Relaxed surfaces of InCdO3FH2 (Cm)

Miller indices refer to the conventional cell with roughly a = 13.0 Å, b = 3.4 Å, c = 4.2 Å, beta = 89.0°. A slab's termination, or an adsorbate's site, needn't be the most stable one. Unless it was free, the lattice is the bulk crystal's, which may come from another functional.

A (201) slab (6 Cd, 6 F, 12 H, 6 In and 18 O atoms), relaxed in r2SCAN+rVV10 with the first 18 atoms held:
48
Lattice="6.8542 0 0 1.7136 7.7847 0 0 0 24.8503" pbc="T T F"
H 1.714 3.475 10.68
H 5.141 3.475 10.68
F 3.427 6.585 10.986
F 6.854 6.585 10.986
O 1.714 3.593 11.657
O 5.141 3.593 11.657
In 3.427 0.1 11.766
In 6.854 0.1 11.766
H 1.714 2.14 12.119
H 5.141 2.14 12.119
Cd 3.427 4.832 12.307
Cd 6.854 4.832 12.307
O 1.714 1.171 12.447
O 5.141 1.171 12.447
O 1.714 6.278 13.171
O 5.141 6.278 13.171
H 1.714 1.386 14.17
H 5.141 1.386 14.17
H 1.712 5.775 7.057
F 5.149 1.246 7.385
F 1.706 1.349 7.451
O 5.128 6.027 7.909
O 1.713 5.841 8.018
H 5.13 5.098 8.221
H 1.703 4.417 8.549
In 3.479 2.293 8.565
In 6.805 2.26 8.561
Cd 3.449 7.101 8.725
Cd 6.823 7.078 8.724
O 1.707 3.447 8.89
O 5.153 3.433 8.881
O 3.416 0.631 9.723
O 6.861 0.552 9.678
F 3.409 4.258 14.361
F 6.867 4.344 14.384
O 5.137 1.402 15.159
O 1.712 1.481 15.162
In 5.1 5.59 15.213
In 1.761 5.662 15.215
H 5.124 0.452 15.457
H 3.463 7.718 15.559
O 3.456 6.746 15.841
O 6.832 6.699 15.972
Cd 3.348 2.8 16.098
Cd 6.927 2.812 16.06
O 5.14 3.966 16.482
O 1.708 4.149 16.589
H 6.85 6.543 16.926

A (001) slab (3 Cd, 3 F, 6 H, 3 In and 9 O atoms), relaxed in r2SCAN+rVV10 with the first 8 atoms held:
24
Lattice="3.4271 0 0 1.7136 6.6798 0 0 0 25.2255" pbc="T T F"
H 1.714 2.471 11.257
Cd 3.427 4.478 11.936
O 1.714 6.162 11.917
O 1.714 3.082 12.029
H 1.714 2.084 13.182
In 3.427 0.16 13.947
O 1.714 1.429 13.968
F 3.427 5.324 13.961
H 1.714 2.51 7.05
O 1.714 3.219 7.704
Cd 3.427 4.719 7.66
O 1.714 6.095 7.906
H 1.714 2.034 9.104
In 3.427 0.074 9.855
O 1.714 1.411 9.879
F 3.427 5.208 9.897
H 1.714 2.594 15.37
O 1.714 6.175 15.965
Cd 3.427 4.598 16.118
O 1.714 3.188 16.158
H 1.714 2.294 17.374
In 3.427 0.377 17.795
O 1.714 1.572 18.108
F 3.427 5.672 18.308
